Relaxed structures from a DFT study of Si on N's site in ScAl7N8 (Cm)

They can include metastable forms and reference structures, such as a clean host or a free molecule. Learned potentials proposed many of the starting structures, and made any amorphous part.

A periodic cell (Al28N31Sc4Si, charge -2, atomic moments summing to 0.5 μB), relaxed in r2SCAN:
64
Lattice="-5.0116 6.3218 5.4805 5.0116 6.3218 -5.4805 -5.0257 6.3218 -5.484" pbc="T T T"
Al 0.055 11.017 -8.13
N -0.623 9.44 -7.372
Al -2.442 12.642 -7.358
Al -2.503 9.437 -7.288
N -0.537 12.642 -7.312
Sc 0.081 9.304 -5.461
Al -4.978 9.521 -5.459
N -3.073 9.478 -5.497
N 2.157 9.581 -5.468
Sc -4.944 12.642 -5.475
N -2.879 12.642 -5.512
Al -4.978 15.763 -5.459
N -3.072 15.805 -5.497
Al -0.396 6.32 -5.439
Al -2.417 11.021 -4.632
N -0.541 11.086 -4.579
Al -2.417 14.262 -4.632
Al -2.674 7.889 -4.505
N -5.583 11.013 -4.49
N -5.582 14.271 -4.49
N -0.823 7.829 -4.4
N -5.456 8.102 -4.397
Al 2.711 8.129 -4.423
N -5.456 17.182 -4.397
N -3.057 11.007 -2.86
N -3.057 14.276 -2.86
Al 0.066 11.037 -2.809
N 1.937 4.69 -2.669
Al 0.005 4.757 -2.737
Al 0.005 7.883 -2.737
N 1.937 7.951 -2.669
Al -4.978 11.078 -2.714
Al -4.978 14.206 -2.714
N -3.09 4.726 -2.637
Al -4.956 7.945 -2.65
N -3.09 7.915 -2.637
Al -2.371 12.642 -2.159
N -0.507 12.642 -2.136
N -0.599 6.32 -1.905
N -5.633 9.522 -1.892
N -5.71 12.642 -1.883
Al -2.415 3.132 -1.816
N -0.512 3.143 -1.828
Al -2.49 6.32 -1.81
Al -7.514 9.525 -1.808
Al -2.414 9.508 -1.816
N -0.511 9.497 -1.828
Al -7.602 12.642 -1.835
Al -4.982 6.32 0.014
N -3.037 6.32 0.025
N -2.854 9.381 0.013
Sc -4.93 9.658 0.019
N -8.092 12.642 -0.011
Si -3.107 12.642 -0.04
Sc -0.401 12.642 -0.042
Al -2.431 4.785 0.942
N -5.552 7.876 0.901
Al -2.431 7.856 0.942
Al -7.685 11.073 0.976
Al -2.301 10.833 1.057
N -5.834 11.133 1.08
N -3.068 4.731 2.725
Al -4.945 7.924 2.672
N -3.068 7.909 2.725

A periodic cell (Al28N31Sc4Si, charge -1), relaxed in r2SCAN:
64
Lattice="-5.0116 6.3218 5.4805 5.0116 6.3218 -5.4805 -5.0257 6.3218 -5.484" pbc="T T T"
Al -0.063 11.031 -8.26
N -0.648 9.494 -7.395
N -0.567 12.645 -7.354
Al -2.505 9.45 -7.326
Al -2.589 12.644 -7.343
N 1.974 6.323 -5.481
Al -5.015 9.519 -5.49
N -3.057 9.488 -5.482
Sc 0.035 9.514 -5.507
N 2.095 9.506 -5.523
N -2.757 12.645 -5.452
Al -0.154 12.644 -5.452
Al -5.015 15.771 -5.489
N -3.057 15.801 -5.484
Al 0.021 6.323 -5.427
Sc -4.781 12.644 -5.011
Al 2.584 7.936 -4.6
N -5.597 7.993 -4.557
N -5.597 17.298 -4.556
Al -2.475 7.894 -4.532
N -0.583 7.858 -4.537
Al -2.43 11.029 -4.532
N -0.59 11.12 -4.472
Al -2.43 14.261 -4.531
N -5.648 10.917 -4.416
N -5.648 14.372 -4.416
Al 0.142 4.568 -2.805
N -3.184 4.694 -2.765
N 2.032 4.674 -2.803
Al -5.075 7.936 -2.781
N -3.184 7.953 -2.765
N 2.032 7.971 -2.803
Al 0.143 8.077 -2.804
Al -5 11.01 -2.684
N -3.097 11.049 -2.738
Al 0.047 11.125 -2.741
N -3.097 14.24 -2.738
Al -5 14.28 -2.684
N -0.643 12.645 -1.951
N -0.519 3.06 -1.857
Al -2.428 3.187 -1.861
N -5.659 9.473 -1.915
Al -2.427 9.459 -1.861
N -0.517 9.586 -1.857
Al -2.519 12.645 -1.858
Al -2.842 6.323 -1.797
Al -7.516 9.517 -1.847
Al -7.435 12.645 -1.829
N -5.524 12.645 -1.816
Si -0.581 6.323 -1.686
Sc -4.976 9.454 -0.026
N -2.917 9.462 -0.043
N -7.934 12.645 -0.006
N -3.248 6.323 0.078
Al -2.479 4.769 0.915
Al -2.479 7.877 0.915
Al -2.427 11.031 0.879
Al -7.487 11.073 0.948
N -5.594 11.109 0.943
N -5.6 7.848 1.007
Al -4.965 7.843 2.739
N -3.068 4.779 2.76
N -3.068 7.867 2.759
Sc -4.983 6.323 5.45

A periodic cell (Al28N31Sc4Si, charge +1), relaxed in r2SCAN:
64
Lattice="-5.0116 6.3218 5.4805 5.0116 6.3218 -5.4805 -5.0257 6.3218 -5.484" pbc="T T T"
Al -0.079 10.977 -8.209
N -0.595 9.387 -7.379
Al -2.435 9.385 -7.302
Al -2.446 12.644 -7.324
N -0.497 12.644 -7.309
N -2.939 6.322 -5.463
Al 0.075 6.321 -5.471
N 1.991 6.322 -5.46
N -3.009 9.462 -5.471
N 2.017 9.476 -5.481
N -3.013 12.644 -5.534
N -3.009 15.825 -5.471
Sc -0.057 9.415 -5.431
Al -4.979 9.475 -5.449
Al -0.009 12.643 -5.447
Al -4.978 15.812 -5.448
Al 2.588 7.938 -4.567
N -5.598 11.006 -4.559
Al -2.503 11.096 -4.566
Al -2.503 14.192 -4.566
N -5.598 14.281 -4.558
Al -2.554 7.89 -4.48
N -5.594 7.999 -4.508
N -0.605 11.143 -4.517
N -5.594 17.289 -4.507
N -0.604 4.949 -4.283
N -0.604 7.692 -4.281
Si -0.778 6.323 -2.803
Al -4.968 11.092 -2.789
N -3.08 11.074 -2.753
Al 0.031 11.148 -2.756
Al -4.969 14.196 -2.788
N -3.08 14.213 -2.753
N -3.221 4.641 -2.723
N 2.121 4.658 -2.731
Al -5.09 7.988 -2.729
N -3.221 8.003 -2.723
N 2.122 7.987 -2.73
Al 0.29 4.419 -2.595
Al 0.291 8.226 -2.592
Al -2.929 6.322 -1.872
N -5.606 9.578 -1.899
Al -2.502 12.644 -1.866
N -0.632 12.644 -1.942
N -0.536 2.995 -1.789
Al -2.477 3.133 -1.831
Al -2.476 9.511 -1.831
Al -7.446 9.582 -1.822
N -0.535 9.65 -1.789
Al -7.447 12.644 -1.822
N -5.535 12.644 -1.802
Sc -0.109 6.322 -0.304
N -3.071 6.322 0.011
Sc -5.067 9.549 0.049
N -2.993 9.49 0
Al -2.462 4.731 0.915
Al -2.462 7.912 0.915
Al -2.423 11.028 0.913
N -5.616 7.822 0.964
Al -7.565 11.075 1
N -3.066 4.78 2.737
Al -4.981 7.818 2.725
N -3.066 7.864 2.737
Sc -5.011 6.322 5.471

A periodic cell (Al28N31Sc4Si, charge +3), relaxed in r2SCAN:
64
Lattice="-5.0116 6.3218 5.4805 5.0116 6.3218 -5.4805 -5.0257 6.3218 -5.484" pbc="T T T"
Al -0.078 10.952 -8.2
N -0.598 9.381 -7.362
Al -2.433 9.385 -7.277
Al -2.379 12.641 -7.275
N -0.433 12.639 -7.283
Sc -5.023 6.319 -5.471
N -3.002 9.478 -5.455
N -3.029 12.64 -5.514
N -3.003 15.803 -5.456
N -2.938 6.318 -5.435
N 2.016 6.319 -5.442
Sc -0.062 9.428 -5.427
Al -4.956 9.5 -5.428
N 2.016 9.469 -5.449
Al -4.957 15.782 -5.428
Al 2.62 7.932 -4.566
Al -2.62 7.912 -4.474
N -5.568 8.018 -4.504
N -5.586 11.027 -4.528
Al -2.493 11.098 -4.536
N -0.594 11.138 -4.489
Al -2.494 14.183 -4.537
N -5.588 14.253 -4.529
N -5.57 17.264 -4.505
N -0.599 4.958 -4.256
N -0.599 7.677 -4.256
Si -0.98 6.319 -3.08
Al -4.952 11.092 -2.754
Al -4.954 14.19 -2.756
Al 0.367 4.437 -2.701
N -3.222 4.614 -2.699
N 2.152 4.696 -2.705
N 2.154 7.943 -2.707
Al -5.09 8.005 -2.717
N -3.222 8.022 -2.699
Al 0.369 8.2 -2.701
N -3.061 11.07 -2.724
Al 0.034 11.118 -2.725
N -3.063 14.21 -2.725
Al -3.055 6.318 -1.879
N -5.608 9.578 -1.883
N -0.616 12.641 -1.915
Al -2.486 3.133 -1.803
N -0.52 3.137 -1.78
Al -2.485 9.503 -1.803
N -0.519 9.5 -1.78
Al -7.443 9.575 -1.796
Al -7.452 12.641 -1.801
N -5.532 12.641 -1.777
Al -2.485 12.64 -1.85
Sc -0.128 6.319 -0.199
N -3.03 6.318 0.014
N -2.996 9.491 0.031
Al -4.884 12.639 -0.021
Al -4.989 6.32 0.084
Sc -5.075 9.528 0.051
Al -2.468 4.727 0.948
Al -2.47 7.91 0.947
Al -2.394 11.027 0.916
N -5.607 7.821 0.993
Al -7.63 11.047 1.007
N -3.071 4.763 2.766
Al -4.977 7.841 2.756
N -3.071 7.874 2.765

A periodic cell (Al28N31Sc4Si, atomic moments summing to 0.7 μB), relaxed in r2SCAN:
64
Lattice="-5.0116 6.3218 5.4805 5.0116 6.3218 -5.4805 -5.0257 6.3218 -5.484" pbc="T T T"
Al -0.067 10.974 -8.273
N -0.636 9.44 -7.416
Al -2.482 9.422 -7.315
Al -2.459 12.641 -7.35
N -0.459 12.641 -7.333
N -2.905 6.319 -5.47
N 1.979 6.319 -5.472
Al -4.992 9.488 -5.48
N -3.039 9.478 -5.479
Sc 0.017 9.502 -5.512
N 2.083 9.501 -5.507
N -2.841 12.641 -5.501
Al -4.992 15.794 -5.479
N -3.039 15.804 -5.479
Al 0.034 6.319 -5.431
Sc -4.904 12.64 -5.37
Al -0.108 12.641 -5.4
Al 2.579 7.929 -4.599
N -5.605 7.99 -4.554
N -5.605 17.292 -4.553
N -0.559 7.848 -4.491
Al -2.465 7.893 -4.513
N -5.61 10.963 -4.483
Al -2.465 11.047 -4.534
N -0.61 11.123 -4.477
Al -2.465 14.235 -4.534
N -5.61 14.319 -4.483
Al 0.211 4.488 -2.781
N -3.206 4.656 -2.764
N 2.074 4.686 -2.768
Al -5.079 7.987 -2.793
N -3.206 7.983 -2.764
N 2.074 7.952 -2.768
Al 0.212 8.15 -2.78
Al -4.979 11.056 -2.73
N -3.082 11.055 -2.734
Al 0.045 11.13 -2.742
Al -4.979 14.225 -2.729
N -3.082 14.228 -2.734
Si -0.828 6.319 -2.045
Al -2.433 3.167 -1.851
N -5.646 9.521 -1.935
Al -2.432 9.472 -1.852
Al -2.509 12.641 -1.851
N -0.631 12.641 -1.936
N -0.508 3.044 -1.834
Al -3.09 6.32 -1.797
Al -7.493 9.537 -1.834
N -0.507 9.595 -1.834
Al -7.43 12.64 -1.824
N -5.525 12.641 -1.81
Sc -4.994 9.458 -0.03
N -2.928 9.459 -0.028
Sc -9.995 12.641 -0.023
N -3.212 6.32 0.099
Al -2.469 4.754 0.926
Al -2.469 7.885 0.926
Al -2.434 11.032 0.881
N -5.621 7.837 1.004
Al -7.477 11.066 0.967
N -5.571 11.113 0.989
Al -4.967 7.83 2.739
N -3.064 4.773 2.754
N -3.064 7.864 2.754

A periodic cell (Al28N31Sc4Si, charge +2, atomic moments summing to 0.5 μB), relaxed in r2SCAN:
64
Lattice="-5.0116 6.3218 5.4805 5.0116 6.3218 -5.4805 -5.0257 6.3218 -5.484" pbc="T T T"
Al -0.08 10.967 -8.208
N -0.596 9.384 -7.375
Al -2.435 9.383 -7.297
Al -2.413 12.644 -7.311
N -0.469 12.644 -7.303
N -2.941 6.322 -5.452
N 1.999 6.322 -5.457
N -3.006 9.47 -5.469
N 2.012 9.474 -5.472
N -3.027 12.644 -5.538
N -3.005 15.818 -5.469
Sc -0.062 9.42 -5.431
Al -4.97 9.484 -5.444
Al -4.97 15.803 -5.444
Al 2.598 7.937 -4.572
N -5.595 11.019 -4.559
Al -2.503 11.101 -4.561
Al -2.503 14.186 -4.561
N -5.595 14.268 -4.559
Al -2.587 7.901 -4.48
N -5.586 8.008 -4.508
N -0.603 11.142 -4.512
N -5.586 17.279 -4.508
N -0.606 4.964 -4.264
N -0.606 7.68 -4.264
Si -0.869 6.322 -2.958
Al -4.965 11.095 -2.784
Al -4.965 14.193 -2.784
N -3.222 4.63 -2.715
N 2.133 4.675 -2.723
Al -5.091 7.998 -2.727
N -3.222 8.015 -2.715
N 2.133 7.969 -2.723
N -3.075 11.075 -2.749
Al 0.03 11.136 -2.749
N -3.075 14.212 -2.749
Al 0.325 4.426 -2.641
Al 0.326 8.218 -2.641
Al -2.983 6.322 -1.884
N -5.607 9.582 -1.895
Al -2.497 12.644 -1.866
N -0.627 12.644 -1.935
Al -2.484 3.131 -1.824
N -0.531 3.053 -1.79
Al -2.484 9.513 -1.824
Al -7.446 9.582 -1.817
N -0.53 9.591 -1.79
Al -7.453 12.644 -1.816
N -5.537 12.644 -1.796
Sc -0.124 6.322 -0.276
Al -5.007 6.322 0.049
N -3.053 6.322 0.004
Sc -5.074 9.545 0.05
N -2.999 9.491 0.008
Al -4.913 12.644 -0.014
Sc -0.002 12.644 -0.003
Al -2.468 4.731 0.923
Al -2.468 7.912 0.923
Al -2.413 11.028 0.909
N -5.614 7.824 0.969
Al -7.598 11.064 1
N -3.07 4.775 2.743
Al -4.981 7.829 2.732
N -3.07 7.868 2.744

A periodic cell (Al28N31Sc4Si, charge +5), relaxed in r2SCAN:
64
Lattice="-5.0116 6.3218 5.4805 5.0116 6.3218 -5.4805 -5.0257 6.3218 -5.484" pbc="T T T"
Al -0.017 11.014 -8.203
N -0.629 9.487 -7.37
Al -2.6 15.871 -7.393
Al -2.411 12.7 -7.27
N -0.455 12.69 -7.286
Al -2.451 9.489 -7.149
N 2.07 9.542 -5.473
N -2.943 12.702 -5.463
N -2.936 15.869 -5.469
Sc -4.978 6.323 -5.425
N -2.907 6.358 -5.442
Al 0.019 6.375 -5.415
N 1.932 6.373 -5.436
N -3.04 9.527 -5.394
Sc -0.005 9.535 -5.422
Al -4.968 9.562 -5.441
Al -4.938 15.827 -5.41
N -5.615 8.039 -4.579
Al 2.546 7.96 -4.57
N -5.594 11.098 -4.567
Al -2.484 7.934 -4.482
Al -2.495 11.123 -4.474
N -5.564 14.317 -4.477
Al -2.485 14.263 -4.495
N -5.627 17.291 -4.464
N -0.612 7.822 -4.43
N -0.619 11.219 -4.444
Al -5.047 8.001 -2.825
Al 0.078 8.021 -2.779
Al -5.01 11.136 -2.797
N 1.818 4.715 -2.728
N -3.108 4.762 -2.707
N 1.934 7.89 -2.717
N -3.133 7.974 -2.685
N -3.122 11.065 -2.668
Al -0.011 11.082 -2.696
Al -4.962 14.251 -2.694
N -3.036 14.275 -2.686
Si -0.079 5.038 -2.577
N -5.755 9.551 -2.136
N -0.47 3.315 -1.915
Al -2.471 3.222 -1.803
Al -3.1 6.367 -1.798
Al -2.512 9.512 -1.759
Al -2.587 12.645 -1.787
N -0.709 12.559 -1.818
Al -7.477 12.673 -1.798
N -5.564 12.667 -1.785
N -0.565 9.445 -1.734
Sc -5.366 9.584 -0.241
Sc 0 6.387 -0.1
N -3.05 6.369 0.044
Al -5.022 6.391 0.134
N -3.153 9.521 0.173
Al -2.391 7.883 0.929
Al -2.431 11.171 0.89
Al -2.465 4.775 0.951
Al -7.492 11.137 1.005
N -5.531 7.995 1.074
N -5.516 11.144 1.195
Al -4.094 9.5 1.874
N -3.128 4.83 2.751
N -3.187 8.023 2.751
Al -5.203 7.735 2.888

A periodic cell (Al28N31Sc4Si, charge +4, atomic moments summing to 0.5 μB), relaxed in r2SCAN:
64
Lattice="-5.0116 6.3218 5.4805 5.0116 6.3218 -5.4805 -5.0257 6.3218 -5.484" pbc="T T T"
Al -0.046 10.948 -8.21
N -0.587 9.401 -7.376
Al -2.433 9.402 -7.284
Al -2.357 12.641 -7.268
N -0.376 12.64 -7.276
Sc 4.999 6.318 -5.475
N -3.004 9.491 -5.463
N -3.011 12.641 -5.513
N -3.004 15.79 -5.463
N -2.949 6.318 -5.439
N 2.03 6.318 -5.444
Sc -0.055 9.435 -5.439
Al -4.96 9.507 -5.43
N 2.02 9.468 -5.445
Al -4.96 15.774 -5.43
Al 2.621 7.928 -4.56
Al -2.64 7.927 -4.522
N -5.557 8.021 -4.496
N -5.588 11.028 -4.525
Al -2.493 11.097 -4.528
N -0.597 11.123 -4.478
Al -2.493 14.184 -4.528
N -5.587 14.253 -4.524
N -5.557 17.259 -4.495
N -0.611 4.968 -4.272
N -0.611 7.669 -4.272
Si -1.056 6.318 -3.158
Al -4.952 11.093 -2.754
Al -4.952 14.188 -2.753
Al 0.334 4.42 -2.713
N -3.144 4.664 -2.703
N 2.115 4.721 -2.7
N 2.115 7.917 -2.7
Al -5.057 8.011 -2.73
N -3.144 7.973 -2.704
Al 0.334 8.217 -2.713
N -3.063 11.059 -2.721
Al 0.042 11.117 -2.718
N -3.063 14.222 -2.72
N -5.598 9.559 -1.896
Al -2.486 12.64 -1.857
N -0.616 12.64 -1.921
Al -2.467 3.128 -1.794
N -0.519 3.129 -1.773
Al -3.21 6.319 -1.803
Al -2.466 9.509 -1.794
N -0.519 9.508 -1.773
Al -7.444 9.557 -1.804
Al -7.451 12.64 -1.805
N -5.532 12.641 -1.778
Sc -0.105 6.318 -0.163
N -3.045 6.318 0.044
Sc -5.067 9.524 0.041
N -2.991 9.49 0.036
Al -4.865 12.64 -0.038
Al -5.01 6.319 0.136
Al -2.39 11.03 0.921
Al -2.468 4.726 0.959
N -5.608 7.836 1.003
Al -2.467 7.911 0.959
Al -7.651 11.031 0.959
N -3.064 4.755 2.773
Al -4.969 7.841 2.763
N -3.064 7.882 2.773

A periodic cell (Al28N31Sc4Si, charge -1), relaxed in r2SCAN:
64
Lattice="-5.0116 6.3218 5.4805 5.0116 6.3218 -5.4805 -5.0257 6.3218 -5.484" pbc="T T T"
Al 0.019 11.087 -8.234
N -0.619 9.484 -7.486
Al -2.476 9.513 -7.389
Al -2.435 12.677 -7.298
Al -2.517 15.791 -7.317
N -0.521 12.607 -7.187
Sc -4.783 18.577 -5.727
Al -4.846 9.638 -5.612
Sc -0.157 9.496 -5.514
N 1.92 9.511 -5.501
N -2.903 9.579 -5.527
Sc -5.013 12.665 -5.479
N -2.947 12.674 -5.464
Al -5.001 15.757 -5.435
N -3.048 15.809 -5.449
Si -5.52 7.801 -4.603
Al 2.253 7.863 -4.568
N -0.639 7.824 -4.475
Al -2.62 7.895 -4.531
N -5.605 10.999 -4.525
Al -2.441 11.128 -4.522
N -0.583 11.167 -4.478
Al -2.446 14.224 -4.524
N -5.618 14.298 -4.492
N -5.634 17.228 -4.49
Al 0.052 4.808 -2.76
Al -4.985 11.015 -2.759
Al 0.032 11.058 -2.773
Al -4.963 14.249 -2.754
N -3.087 4.752 -2.725
N 1.956 4.799 -2.734
Al -0.047 7.897 -2.713
N 1.845 7.897 -2.678
N -3.086 11.041 -2.733
N -3.065 14.256 -2.723
N -2.98 7.929 -2.611
Al -4.873 7.885 -2.505
N -0.673 12.614 -2.013
N -0.531 3.242 -1.903
N -0.623 6.316 -1.919
N -5.64 9.5 -1.865
N -5.53 12.648 -1.903
Al -7.401 12.652 -1.891
Al -2.459 3.181 -1.803
Al -2.484 6.306 -1.803
Al -2.415 9.517 -1.789
N -0.516 9.512 -1.799
Al -2.539 12.649 -1.818
N -7.764 12.599 -0.051
N -3.021 6.317 0.046
N -2.932 9.492 0.021
Al -5.151 12.64 -0.01
N -3.228 12.589 -0.032
Al -4.962 6.315 0.09
Sc -4.989 9.508 0.052
Al -2.471 4.691 0.93
Al -2.467 7.919 0.95
Al -2.467 11.106 0.924
N -5.583 7.822 1.004
Al -7.437 11.055 0.973
N -5.6 11.153 1.006
N -3.066 4.748 2.755
Al -5.007 7.896 2.79
N -3.085 7.901 2.762

A periodic cell (Al28N31Sc4Si, charge +1), relaxed in r2SCAN:
64
Lattice="-5.0116 6.3218 5.4805 5.0116 6.3218 -5.4805 -5.0257 6.3218 -5.484" pbc="T T T"
Al 0.044 11.019 -8.248
N -0.588 9.441 -7.53
Al -2.419 9.48 -7.466
Al -2.476 12.617 -7.288
Al -2.598 15.751 -7.332
N -0.533 12.491 -7.161
Al -4.673 9.525 -5.856
N -2.798 9.548 -5.56
N 1.85 9.52 -5.567
N -3.012 6.367 -5.485
Sc -0.215 9.533 -5.523
N -3.013 12.625 -5.461
N -3.015 15.806 -5.474
Al -4.976 15.839 -5.447
Sc -5.128 6.6 -5.328
Al -2.48 14.2 -4.554
N -0.545 7.794 -4.485
Al -2.467 7.889 -4.526
Al 2.124 7.927 -4.536
N -5.629 10.686 -4.497
Al -2.423 11.125 -4.507
N -5.596 14.303 -4.543
N -5.595 17.365 -4.528
N -0.57 11.182 -4.378
Si -5.763 8.765 -4.087
N -3.071 4.737 -2.755
Al 0.047 4.781 -2.846
N 1.95 4.754 -2.767
Al -4.961 14.21 -2.783
N 1.81 7.843 -2.65
Al -0.062 7.873 -2.664
Al -4.956 11.035 -2.725
N -3.077 11.037 -2.714
N -3.065 14.215 -2.748
N -2.899 7.87 -2.632
Al 0.039 11.103 -2.638
Al -4.738 7.618 -2.492
N -5.658 9.345 -2.127
N -0.534 3.209 -1.999
Al -2.473 3.157 -1.852
N -0.577 6.25 -1.893
N -5.571 12.615 -1.882
N -0.603 12.689 -1.861
Al -2.422 6.234 -1.805
Al -2.402 9.495 -1.782
N -0.519 9.504 -1.783
Al -7.504 12.644 -1.833
Al -2.485 12.657 -1.836
Sc -5.082 9.478 -0.064
N -2.983 6.291 0.037
N -2.995 9.486 0.005
Al -5.028 12.636 -0.034
N -3.084 12.635 -0.015
Sc -0.056 6.232 0.055
Al -4.946 6.275 0.111
Al -2.569 4.657 0.929
N -5.598 7.804 0.945
Al -2.459 7.918 0.924
Al -7.518 11.106 0.91
Al -2.457 11.068 0.912
N -5.632 11.166 0.903
Al -4.992 7.881 2.711
N -3.079 7.885 2.727
N -3.061 4.727 2.766

A periodic cell (Al28N31Sc4Si, charge +3), relaxed in r2SCAN:
64
Lattice="-5.0116 6.3218 5.4805 5.0116 6.3218 -5.4805 -5.0257 6.3218 -5.484" pbc="T T T"
Al 0.05 11.059 -8.268
Al -2.374 9.472 -7.491
N -0.537 9.469 -7.516
Al -2.471 12.604 -7.269
N -0.54 12.591 -7.266
Al -2.548 15.782 -7.264
Al -4.554 9.59 -5.948
N -2.733 9.494 -5.553
Sc -0.081 9.541 -5.558
N -2.964 6.372 -5.487
N -3.015 12.587 -5.46
Al -4.996 15.833 -5.45
Sc -5.064 6.53 -5.416
N 2.217 9.321 -5.371
N -3.056 15.798 -5.44
Al -2.497 14.183 -4.55
N -0.349 7.794 -4.489
Al -2.366 7.872 -4.548
N -5.624 10.656 -4.521
Al -2.389 11.105 -4.512
N -0.507 11.152 -4.454
N -5.589 14.292 -4.543
N -5.58 17.382 -4.544
Al 1.707 7.703 -4.414
Al 0.038 4.835 -2.849
N 1.955 4.756 -2.761
N -3.09 7.896 -2.771
Al -4.94 14.213 -2.794
N -3.075 4.706 -2.711
Al -4.954 10.992 -2.709
N -3.07 11.039 -2.746
Al 0.033 11.081 -2.664
N -3.05 14.21 -2.722
Al -0.059 7.902 -2.563
N 1.825 7.852 -2.576
Al -4.991 7.868 -2.545
N -0.474 3.222 -2.057
Al -2.375 3.129 -1.903
N -0.65 6.298 -1.898
N -5.649 9.466 -1.892
N -5.565 12.617 -1.926
N -0.593 12.662 -1.871
Al -2.519 6.28 -1.849
Al -2.466 9.492 -1.815
N -0.572 9.508 -1.794
Al -7.484 12.645 -1.845
Al -2.489 12.632 -1.845
Al -5.065 12.552 -0.112
Sc -0.066 6.232 0.047
Al -4.966 6.311 0.044
N -3.005 6.283 0.014
N -2.964 9.462 -0.002
N -3.104 12.564 -0.028
Sc -5.042 9.475 0.068
Si -1.139 2.575 0.919
Al -2.447 7.91 0.916
Al -2.439 11.036 0.904
Al -7.534 11.081 0.93
N -5.667 11.191 0.929
Al -2.567 4.755 1.001
N -5.627 7.759 0.962
Al -4.964 7.857 2.69
N -3.056 7.881 2.721
N -3.072 4.727 2.79

A periodic cell (Al28N31Sc4Si, atomic moments summing to 0.7 μB), relaxed in r2SCAN:
64
Lattice="-5.0116 6.3218 5.4805 5.0116 6.3218 -5.4805 -5.0257 6.3218 -5.484" pbc="T T T"
Al 0.036 11.053 -8.232
N -0.611 9.467 -7.509
Al -2.456 9.492 -7.425
Al -2.439 12.651 -7.297
Al -2.515 15.77 -7.318
N -0.508 12.563 -7.18
Al -4.755 9.655 -5.713
Sc -0.178 9.537 -5.529
N 1.885 9.52 -5.534
N -2.847 9.55 -5.533
Sc -5.023 12.655 -5.471
N -2.956 12.651 -5.469
N -3.035 15.805 -5.458
Al -4.982 15.806 -5.446
Al 2.024 7.853 -4.569
N -0.524 7.81 -4.491
Al -2.482 7.899 -4.526
N -5.586 10.934 -4.544
Al -2.43 11.132 -4.509
Al -2.457 14.214 -4.537
N -5.602 14.32 -4.509
N -5.608 17.296 -4.506
Si -5.763 8.135 -4.429
N -0.575 11.177 -4.428
Al 0.047 4.806 -2.793
Al -4.98 10.997 -2.76
Al -4.962 14.228 -2.765
N -3.079 4.738 -2.736
N 1.956 4.778 -2.75
Al -0.049 7.893 -2.673
N 1.828 7.872 -2.651
N -3.081 11.032 -2.732
Al 0.053 11.069 -2.71
N -3.062 14.232 -2.731
N -2.942 7.904 -2.646
Al -4.808 7.814 -2.446
N -0.515 3.226 -1.94
N -0.613 6.296 -1.916
N -5.619 9.452 -1.886
Al -7.443 12.637 -1.875
N -5.554 12.626 -1.903
N -0.636 12.636 -1.948
Al -2.457 3.164 -1.824
Al -2.463 6.273 -1.806
Al -2.411 9.511 -1.788
N -0.522 9.508 -1.793
Al -2.523 12.637 -1.835
Sc -9.935 12.562 -0.072
N -3.002 6.306 0.039
N -2.941 9.48 0.017
Al -5.104 12.607 -0.046
N -3.195 12.561 -0.048
N -7.869 12.65 -0.026
Al -4.947 6.298 0.104
Sc -5.008 9.499 0.05
Al -2.474 4.672 0.924
Al -2.452 7.912 0.939
Al -7.48 11.067 0.946
Al -2.462 11.078 0.917
N -5.591 7.804 0.989
N -5.631 11.167 0.975
N -3.081 7.888 2.745
N -3.047 4.727 2.754
Al -4.995 7.888 2.75

A periodic cell (Al28N31Sc4Si, charge +2, atomic moments summing to 0.5 μB), relaxed in r2SCAN:
64
Lattice="-5.0116 6.3218 5.4805 5.0116 6.3218 -5.4805 -5.0257 6.3218 -5.484" pbc="T T T"
Al 0.051 11.02 -8.251
Al -2.418 9.476 -7.467
N -0.587 9.451 -7.527
Al -2.483 12.616 -7.288
Al -2.635 15.753 -7.328
N -0.53 12.531 -7.208
Al -4.633 9.578 -5.808
N 1.855 9.523 -5.567
N -3.02 6.369 -5.481
N -2.786 9.539 -5.544
Sc -0.211 9.535 -5.524
N -3.01 12.624 -5.46
N -3.011 15.809 -5.474
Al -4.976 15.843 -5.448
Sc -5.14 6.573 -5.348
N -0.515 7.789 -4.485
Al -2.434 7.877 -4.533
Al 2.068 7.935 -4.52
N -5.634 10.689 -4.505
Al -2.409 11.135 -4.502
Al -2.483 14.204 -4.548
N -5.599 14.313 -4.539
N -5.595 17.375 -4.532
N -0.557 11.196 -4.394
Si -5.854 8.883 -4.015
N -3.067 4.734 -2.752
N 1.948 4.748 -2.76
Al 0.046 4.766 -2.823
Al -4.96 14.217 -2.778
N -2.892 7.875 -2.654
Al -0.066 7.867 -2.654
N -3.07 11.041 -2.716
Al -4.938 11.057 -2.725
N -3.064 14.215 -2.743
N 1.804 7.836 -2.638
Al 0.04 11.106 -2.645
Al -4.707 7.662 -2.48
N -5.657 9.333 -2.164
N -0.523 3.184 -1.931
N -0.579 6.245 -1.886
N -5.569 12.608 -1.874
N -0.599 12.688 -1.856
Al -2.474 3.154 -1.848
Al -2.421 6.23 -1.808
Al -2.393 9.504 -1.782
N -0.515 9.506 -1.787
Al -7.505 12.645 -1.832
Al -2.486 12.661 -1.831
Sc -5.098 9.485 -0.066
N -2.994 6.305 0.023
N -3.009 9.488 -0.003
Al -5.015 12.624 -0.026
N -3.071 12.643 -0.006
Al -4.953 6.295 0.094
Sc -0.058 6.254 0.058
Al -2.606 4.679 0.922
Al -2.464 7.924 0.921
Al -7.52 11.104 0.916
Al -2.465 11.065 0.913
N -5.63 11.157 0.921
N -5.597 7.819 0.95
Al -4.981 7.882 2.714
N -3.075 7.884 2.726
N -3.06 4.731 2.763
